Relaxed structures: Sc3SiS2

One point defect at a time was put into Sc3SiS2: Si-on-S antisite; S interstitial; H interstitial. The perfect cell has 30 atoms. Its lattice was held, and the atoms relaxed.

A neutral Si-on-S antisite in Sc3SiS2 (Immm), 30-atom cell, relaxed in r2SCAN:
30
Lattice="-5.612 -2.6491 -5.6597 -5.612 -2.6491 5.6597 -7.4827 5.2981 0" pbc="T T T"
Sc -13.095 2.647 -5.656
S -7.453 -2.65 -3.77
Sc -11.219 0.002 -3.759
Sc -7.473 -0.001 -3.799
S -11.222 2.661 -3.762
Sc -9.351 -2.651 -1.901
S -13.107 0.018 -1.883
S -9.342 0.015 -1.888
S -5.612 0 -1.914
Sc -13.097 2.64 -1.866
Sc -9.353 2.649 -1.851
Si -7.488 -2.656 -0.002
Si -14.96 -2.642 -0.002
Si -11.224 -2.649 -0.009
Sc -14.965 0 -0.001
Sc -11.223 0.002 0.004
Sc -7.484 0.001 -0.003
Sc -3.74 -0.001 -0.003
Si -11.227 2.638 0.005
Si -7.479 2.66 0.005
Sc -5.617 -2.652 1.901
Sc -9.363 -2.648 1.86
S -13.097 -0.012 1.898
S -9.383 0.001 1.89
Si -5.612 0 1.879
Sc -9.353 2.649 1.864
S -7.494 -2.664 3.772
Sc -11.222 0.009 3.794
Sc -7.485 0.002 3.759
S -11.212 2.631 3.777

A neutral Si-on-S antisite in Sc3SiS2 (Immm), 30-atom cell, relaxed in PBEsol:
30
Lattice="-5.5329 -2.6174 -5.5818 -5.5329 -2.6174 5.5818 -7.3772 5.2348 0" pbc="T T T"
Si -9.224 0.003 -5.577
Sc -12.91 2.615 -5.578
S -7.356 -2.619 -3.727
Sc -11.066 0.023 -3.677
Sc -7.367 -0.003 -3.712
S -11.063 2.629 -3.719
Sc -9.205 -2.62 -1.889
S -9.216 0.009 -1.857
S -5.533 0 -1.873
Sc -12.91 2.609 -1.877
Sc -9.221 2.617 -1.856
S -12.921 0.013 -1.85
Si -11.066 -2.617 -0.011
Si -7.374 -2.62 0.004
Sc -14.754 0 0
Sc -11.066 0.002 0.004
Sc -7.395 0.002 -0.02
Sc -3.671 -0.002 -0.02
Si -11.073 2.61 0.006
Si -7.37 2.624 0.006
Si -5.533 0 1.838
Sc -9.232 -2.615 1.87
S -12.913 -0.012 1.863
S -9.243 0.002 1.855
Sc -12.91 2.595 1.905
Sc -9.221 2.617 1.871
S -7.383 -2.627 3.724
Sc -11.066 0.009 3.705
Sc -7.394 0.003 3.693
S -11.054 2.605 3.732

A neutral S interstitial in Sc3SiS2 (Immm), 30-atom cell, relaxed in r2SCAN:
31
Lattice="-5.612 -2.6491 -5.6597 -5.612 -2.6491 5.6597 -7.4827 5.2981 0" pbc="T T T"
Sc -5.611 -2.636 -5.598
Si -9.331 0.034 -5.598
Sc -11.22 0.015 -3.774
S -11.187 2.684 -3.753
S -7.516 -2.632 -3.741
Sc -7.478 -0.009 -3.729
Sc -5.614 -2.468 -2.053
S -13.07 -0.118 -2.007
Sc -9.37 -2.604 -1.835
S -9.374 0.018 -1.836
S -5.621 0.055 -1.815
Sc -9.336 2.643 -1.826
Si -11.216 -2.651 0.061
Si -7.615 -2.53 0.061
Sc -14.925 -0.001 0.061
Sc -11.251 -0.02 0.061
Sc -7.518 0.063 0.061
Sc -3.742 0.073 0.061
S -13.091 1.764 0.061
Si -7.501 2.681 0.061
Si -11.103 2.759 0.061
S -5.621 0.055 1.937
Sc -9.336 2.643 1.949
Sc -9.37 -2.604 1.957
S -9.374 0.018 1.958
S -13.07 -0.118 2.129
Sc -5.614 -2.468 2.176
S -7.516 -2.632 3.864
Sc -11.22 0.015 3.896
Sc -7.478 -0.009 3.851
S -11.187 2.684 3.876

A neutral S interstitial in Sc3SiS2 (Immm), 30-atom cell, relaxed in PBEsol:
31
Lattice="-5.5329 -2.6174 -5.5818 -5.5329 -2.6174 5.5818 -7.3772 5.2348 0" pbc="T T T"
Sc -5.532 -2.603 -5.521
Si -9.191 0.034 -5.521
S -7.423 -2.606 -3.713
Sc -11.052 0.015 -3.699
S -11.013 2.654 -3.726
Sc -7.368 -0.014 -3.646
Sc -5.534 -2.467 -2.085
S -12.871 -0.102 -1.952
Sc -9.252 -2.576 -1.868
S -9.239 0.017 -1.806
S -5.558 0.04 -1.773
Sc -9.201 2.609 -1.849
Si -11.044 -2.615 0.06
Si -7.539 -2.505 0.06
Sc -14.69 -0.003 0.06
Sc -11.1 -0.013 0.06
Sc -7.418 0.078 0.06
Sc -3.703 0.083 0.06
S -12.915 1.785 0.06
Si -10.928 2.727 0.06
Si -7.406 2.654 0.06
S -9.239 0.017 1.926
S -5.558 0.04 1.894
Sc -9.252 -2.576 1.989
Sc -9.201 2.609 1.97
S -12.871 -0.102 2.072
Sc -5.534 -2.467 2.205
S -7.423 -2.606 3.834
Sc -11.052 0.015 3.82
Sc -7.368 -0.014 3.767
S -11.013 2.654 3.847

A neutral H interstitial in Sc3SiS2 (Immm), 30-atom cell, relaxed in r2SCAN:
31
Lattice="-5.612 -2.6491 -5.6597 -5.612 -2.6491 5.6597 -7.4827 5.2981 0" pbc="T T T"
S -7.514 -2.672 -3.771
Sc -11.261 -0.01 -3.792
Sc -7.515 -0.021 -3.801
S -11.268 2.629 -3.758
Sc -9.412 -2.659 -1.908
S -13.134 -0.026 -1.894
S -9.394 -0.018 -1.901
S -5.662 -0.014 -1.889
Sc -9.388 2.624 -1.87
Sc -13.137 2.62 -1.843
Si -11.246 -2.668 0
Si -7.632 -2.716 0
H -6.212 -1.939 0
Sc -14.993 -0.056 0
Sc -11.267 -0.02 0
Sc -7.537 -0.022 0
Sc -3.771 -0.022 0
Si -11.238 2.62 0
Si -7.523 2.627 0
Si -3.78 2.612 0
Sc -7.512 5.275 0
Sc -13.137 2.62 1.843
Sc -9.412 -2.659 1.908
S -13.134 -0.026 1.894
S -9.394 -0.018 1.901
S -5.662 -0.014 1.889
Sc -9.388 2.624 1.87
S -7.514 -2.672 3.771
Sc -11.261 -0.01 3.792
Sc -7.515 -0.021 3.801
S -11.268 2.629 3.758

A neutral H interstitial in Sc3SiS2 (Immm), 30-atom cell, relaxed in PBEsol:
31
Lattice="-5.5329 -2.6174 -5.5818 -5.5329 -2.6174 5.5818 -7.3772 5.2348 0" pbc="T T T"
S -7.41 -2.641 -3.727
Sc -11.105 -0.01 -3.708
Sc -7.412 -0.021 -3.716
S -11.109 2.599 -3.716
Sc -9.281 -2.628 -1.915
S -12.95 -0.026 -1.858
S -9.264 -0.018 -1.864
S -5.586 -0.013 -1.851
Sc -12.956 2.588 -1.852
Sc -9.256 2.594 -1.877
Si -7.526 -2.679 0
Si -11.088 -2.639 0
H -6.069 -1.915 0
Sc -14.785 -0.057 0
Sc -11.109 -0.02 0
Sc -7.432 -0.024 0
Sc -3.719 -0.021 0
Si -11.081 2.59 0
Si -7.42 2.595 0
Si -3.728 2.581 0
Sc -7.408 5.212 0
Sc -9.281 -2.628 1.915
S -12.95 -0.026 1.858
S -9.264 -0.018 1.864
S -5.586 -0.013 1.851
Sc -12.956 2.588 1.852
Sc -9.256 2.594 1.877
S -7.41 -2.641 3.727
Sc -11.105 -0.01 3.708
Sc -7.412 -0.021 3.716
S -11.109 2.599 3.716
